Relaxed surfaces of C3Zr4H2 (R-3m)

Miller indices refer to the conventional cell with roughly a = 3.3 Å, c = 32.6 Å. A slab's termination, or an adsorbate's site, needn't be the most stable one. Unless it was free, the lattice is the bulk crystal's, which may come from another functional.

A (10-17) slab (15 C, 10 H and 20 Zr atoms), relaxed in r2SCAN:
45
Lattice="3.3512 0 0 -1.6756 12.8142 0 0 0 26.323" pbc="T T F"
H 0 5.126 7.262
Zr 1.676 6.451 7.964
C 0 7.938 8.03
Zr 1.675 9.675 8.26
C 0 11.293 8.272
C 1.676 1.831 8.443
Zr -0.001 0.09 8.462
Zr -0.001 3.318 8.586
H 1.676 4.627 8.898
H 1.675 6.681 9.919
Zr -0.001 7.91 10.379
C 1.675 9.476 10.505
Zr -0.001 11.17 10.641
C 0 0.009 10.694
Zr 1.676 1.637 10.839
C 0 3.352 10.846
Zr 1.677 4.909 11.031
H 0.001 6.133 11.426
H -0.001 8.218 12.42
Zr 1.674 9.435 12.832
C 0 11.003 12.994
Zr 1.675 12.699 13.064
C 1.676 1.534 13.161
Zr 0.001 3.183 13.259
C 1.676 4.879 13.329
Zr 0.001 6.447 13.491
H 1.677 7.664 13.903
H 1.675 9.749 14.897
Zr -0.001 10.973 15.292
Zr 1.676 1.43 15.484
C 1.676 12.53 15.477
C 0 3.058 15.629
Zr 1.676 4.712 15.682
C 0 6.405 15.818
Zr 1.676 7.972 15.944
H 0 9.201 16.404
H 0 11.254 17.425
Zr 1.676 12.563 17.737
C 1.675 1.237 17.88
Zr 0.001 2.977 17.861
C 1.676 4.589 18.051
Zr 0 6.206 18.063
C 1.676 7.943 18.293
Zr 0 9.431 18.359
H 1.675 10.755 19.061

A (0001) slab (3 C, 2 H and 4 Zr atoms), relaxed in r2SCAN:
9
Lattice="3.3512 0 0 -1.6756 2.9022 0 0 0 24.6558" pbc="T T F"
H 0 0 7.362
Zr 0 1.935 8.406
C 1.676 0.967 9.561
Zr 0 0 11.02
C 0 1.935 12.328
Zr 1.676 0.967 13.635
C 0 0 15.095
Zr 0 1.935 16.25
H 1.676 0.967 17.294

A (1 0 -1 10) slab (15 C, 10 H and 20 Zr atoms), relaxed in r2SCAN:
45
Lattice="3.3512 0 0 0 14.558 0 0 0 24.6239" pbc="T T F"
H 1.676 4.169 7.432
C 1.676 1.35 7.646
Zr 0 2.817 7.566
Zr 0 14.226 7.968
H 1.676 6.536 8.082
C 1.676 12.632 8.057
Zr 0 11.049 8.313
C 1.676 9.336 8.366
Zr 0 7.852 8.534
Zr 1.676 4.912 9.546
C 0 3.327 9.692
H 0 6.179 9.717
Zr 1.676 1.615 10.035
C 0 14.551 10.179
H 0 8.394 10.417
Zr 1.676 12.925 10.414
C 0 11.241 10.569
Zr 1.676 9.677 10.687
C 1.676 5.251 11.843
Zr 0 6.819 11.768
H 1.676 8.081 11.979
Zr 0 3.579 12.089
C 1.676 1.929 12.312
Zr 0 0.278 12.535
H 1.676 10.334 12.645
C 1.676 13.164 12.781
Zr 0 11.597 12.856
Zr 1.676 8.738 13.937
C 0 7.175 14.055
Zr 1.676 5.49 14.21
H 0 10.021 14.207
C 0 3.864 14.445
Zr 1.676 2.243 14.589
C 0 0.53 14.931
H 0 12.236 14.907
Zr 1.676 13.503 15.078
Zr 0 10.563 16.09
Zr 0 7.366 16.311
C 1.676 9.079 16.258
H 1.676 11.879 16.542
C 1.676 5.784 16.567
Zr 0 4.189 16.656
C 1.676 2.507 16.978
Zr 0 1.04 17.058
H 1.676 14.246 17.192
